Relaxed structures from a DFT study of gaseous Ni(O2CH); name: (formato)nickel

They can include metastable forms and fragments. An ion may have rearranged or come apart. Learned potentials proposed many of the starting structures.

The neutral form of Ni(O2CH) (1 C, 1 H, 1 Ni and 2 O atoms, doublet), relaxed in ωB97X-D3(BJ):
5
pbc="F F F"
Ni 1.796 -0.301 -0.005
O 0.309 1.064 0.036
C -0.481 0.081 0.001
O -0.059 -1.107 -0.041
H -1.565 0.264 0.009

The cation of Ni(O2CH) (1 C, 1 H, 1 Ni and 2 O atoms, charge +1, triplet), relaxed in ωB97X-D3(BJ):
5
pbc="F F F"
Ni 1.731 -0.305 -0.032
O 0.356 1.033 0.015
C -0.496 0.088 0.009
O -0.02 -1.092 -0.023
H -1.571 0.277 0.031

The anion of Ni(O2CH) (1 C, 1 H, 1 Ni and 2 O atoms, charge -1, triplet), relaxed in ωB97X-D3(BJ):
5
pbc="F F F"
Ni 2.013 -0.358 -0.044
O 0.249 1.087 0.024
C -0.513 0.091 0.011
O -0.141 -1.106 -0.026
H -1.609 0.286 0.035
